Relaxed crystal structures

Mg2GeS4 (Pnma), relaxed in r2SCANh:
{"group": "Pnma", "cell": {"a": 12.81, "b": 7.452, "c": 6.013}, "sites": [["Mg", "4a", 0, 0, 0], ["Mg", "4c", 0.2308, 0.25, 0.4957], ["Ge", "4c", 0.4107, 0.25, 0.9128], ["S", "4c", 0.0683, 0.25, 0.7437], ["S", "4c", 0.4075, 0.25, 0.2757], ["S", "8d", 0.1669, 0.5181, 0.2495]]}

Sr2SiS4 (P21), relaxed in r2SCANh:
{"group": "P2_1", "cell": {"a": 6.563, "b": 6.791, "c": 8.015, "beta": 93.52}, "sites": [["Sr", "2a", 0.3, 0.23, 0.5401], ["Sr", "2a", 0.2624, 0.7127, 0.9078], ["Si", "2a", 0.7994, 0.2612, 0.6991], ["S", "2a", 0.8563, 0.2931, 0.4449], ["S", "2a", 0.0718, 0.275, 0.8539], ["S", "2a", 0.6366, 1.0013, 0.7505], ["S", "2a", 0.6014, 0.4912, 0.7659]]}

Sr2SiS4 (P21), relaxed in r2SCANh:
{"group": "P2_1", "cell": {"a": 6.586, "b": 6.707, "c": 8.242, "beta": 108.27}, "sites": [["Sr", "2a", 0.2139, 0.2331, 0.0473], ["Sr", "2a", 0.2738, 0.23, 0.5702], ["Si", "2a", 0.7771, 0.2549, 0.2027], ["S", "2a", 0.5804, 0.2699, 0.3632], ["S", "2a", 0.6113, 0.2754, 0.9381], ["S", "2a", 0.026, 0.4983, 0.742], ["S", "2a", 0.9976, 0.991, 0.7331]]}

MgAl2S4 (Pnma), relaxed in r2SCANh:
{"group": "Pnma", "cell": {"a": 12.528, "b": 7.219, "c": 5.917}, "sites": [["Al", "4a", 0, 0, 0], ["Mg", "4c", 0.2347, 0.25, 0.4979], ["Al", "4c", 0.415, 0.25, 0.91], ["S", "4c", 0.0739, 0.25, 0.7712], ["S", "4c", 0.416, 0.25, 0.2866], ["S", "8d", 0.1579, 0.5047, 0.2396]]}

MgAl2S4 (Fd-3m), relaxed in r2SCANh:
{"group": "Fd-3m", "origin": 2, "cell": {"a": 10.169}, "sites": [["Mg", "8a", 0.125, 0.125, 0.125], ["Al", "16d", 0.5, 0.5, 0.5], ["S", "32e", 0.2619, 0.2619, 0.2619]]}

MgAl2S4 (Pc), relaxed in r2SCANh:
{"group": "Pn", "cell": {"a": 7.799, "b": 6.481, "c": 6.161, "beta": 90.2}, "sites": [["Mg", "2a", 0.625, 0.8331, 0], ["Al", "2a", 0.1301, 0.8227, 0.0057], ["Al", "2a", 0.3779, 0.3246, 0.0027], ["S", "2a", 0.1222, 0.8092, 0.3723], ["S", "2a", 0.3913, 0.3223, 0.3686], ["S", "2a", 0.6379, 0.8431, 0.4001], ["S", "2a", 0.8627, 0.3474, 0.3814]]}

CaAl2S4 (Pc), relaxed in r2SCANh:
{"group": "Pn", "cell": {"a": 8.974, "b": 6.165, "c": 6.051, "beta": 90.38}, "sites": [["Ca", "2a", 0.625, 0.7753, 0], ["Al", "2a", 0.1288, 0.8083, 0.0398], ["Al", "2a", 0.3765, 0.3196, 0.0336], ["S", "2a", 0.104, 0.7722, 0.4093], ["S", "2a", 0.4139, 0.3155, 0.3997], ["S", "2a", 0.6523, 0.833, 0.469], ["S", "2a", 0.8362, 0.3434, 0.4071]]}

ZnAl2S4 (Pc), relaxed in r2SCANh:
{"group": "Pn", "cell": {"a": 7.509, "b": 6.417, "c": 6.109, "beta": 90.16}, "sites": [["Zn", "2a", 0.625, 0.8369, 0], ["Al", "2a", 0.1281, 0.8301, -0.0003], ["Al", "2a", 0.3767, 0.3274, -0.0024], ["S", "2a", 0.1272, 0.8205, 0.3704], ["S", "2a", 0.3818, 0.3271, 0.368], ["S", "2a", 0.6276, 0.8358, 0.3841], ["S", "2a", 0.8707, 0.3409, 0.3733]]}

BeAl2S4 (Pc), relaxed in r2SCANh:
{"group": "Pn", "cell": {"a": 7.215, "b": 6.304, "c": 5.944, "beta": 89.96}, "sites": [["Be", "2a", 0.625, 0.8364, 0], ["Al", "2a", 0.1269, 0.8414, -0.0011], ["Al", "2a", 0.3762, 0.3294, -0.0024], ["S", "2a", 0.1289, 0.8473, 0.3801], ["S", "2a", 0.3659, 0.3212, 0.3782], ["S", "2a", 0.622, 0.8275, 0.3582], ["S", "2a", 0.8855, 0.3307, 0.3789]]}

MgAl2S4 (Pna21), relaxed in r2SCAN:
{"group": "Pna2_1", "cell": {"a": 12.976, "b": 7.817, "c": 6.18}, "sites": [["Mg", "4a", 0.1625, 0.5128, 0], ["Al", "4a", 0.1656, 0.0186, 0.0029], ["Al", "4a", 0.4121, 0.2734, 0.0001], ["S", "4a", 0.1603, 1.0121, 0.3689], ["S", "4a", 0.409, 0.2819, 0.3657], ["S", "4a", 0.1667, 0.5279, 0.3984], ["S", "4a", 0.4236, 0.7488, 0.3808]]}

MgAl2S4 (Pna21), relaxed in r2SCANh:
{"group": "Pna2_1", "cell": {"a": 12.885, "b": 7.746, "c": 6.145}, "sites": [["Mg", "4a", 0.4182, 0.7644, 0], ["Al", "4a", 0.1646, 1.0154, 0.0043], ["Al", "4a", 0.4098, 0.2704, 0.0042], ["S", "4a", 0.171, 1.0039, 0.3713], ["S", "4a", 0.4023, 0.2687, 0.3715], ["S", "4a", 0.1703, 0.5303, 0.3787], ["S", "4a", 0.4222, 0.7564, 0.4024]]}

MgAl2S4 (Pmn21), relaxed in r2SCAN:
{"group": "Pmn2_1", "cell": {"a": 7.343, "b": 6.826, "c": 6.167}, "sites": [["Mg", "2a", 0, 0.8396, 0], ["Al", "4b", 0.249, 0.3466, 0.0032], ["S", "2a", 0, 0.8254, 0.3999], ["S", "2a", 0, 0.1823, 0.8799], ["S", "4b", 0.2388, 0.3471, 0.37]]}

CdAl2S4 (I-4), relaxed in r2SCANh:
{"group": "I-4", "cell": {"a": 5.59, "c": 10.153}, "sites": [["Cd", "2a", 0, 0, 0], ["Al", "2b", 0, 0, 0.5], ["Al", "2c", 0, 0.5, 0.25], ["S", "8g", 0.2636, 0.2801, 0.1338]]}

MgAl2S4 (R-3m), relaxed in r2SCANh:
{"group": "R-3m", "cell": {"a": 3.69, "c": 37.396}, "sites": [["Mg", "3a", 0, 0, 0], ["Al", "6c", 0, 0, 0.2388], ["S", "6c", 0, 0, 0.1198], ["S", "6c", 0, 0, 0.2964]]}

MgAl2S4 (I-4), relaxed in r2SCANh:
{"group": "I-4", "cell": {"a": 5.519, "c": 10.139}, "sites": [["Mg", "2a", 0, 0, 0], ["Al", "2b", 0, 0, 0.5], ["Al", "2c", 0, 0.5, 0.25], ["S", "8g", 0.2578, 0.2727, 0.1303]]}
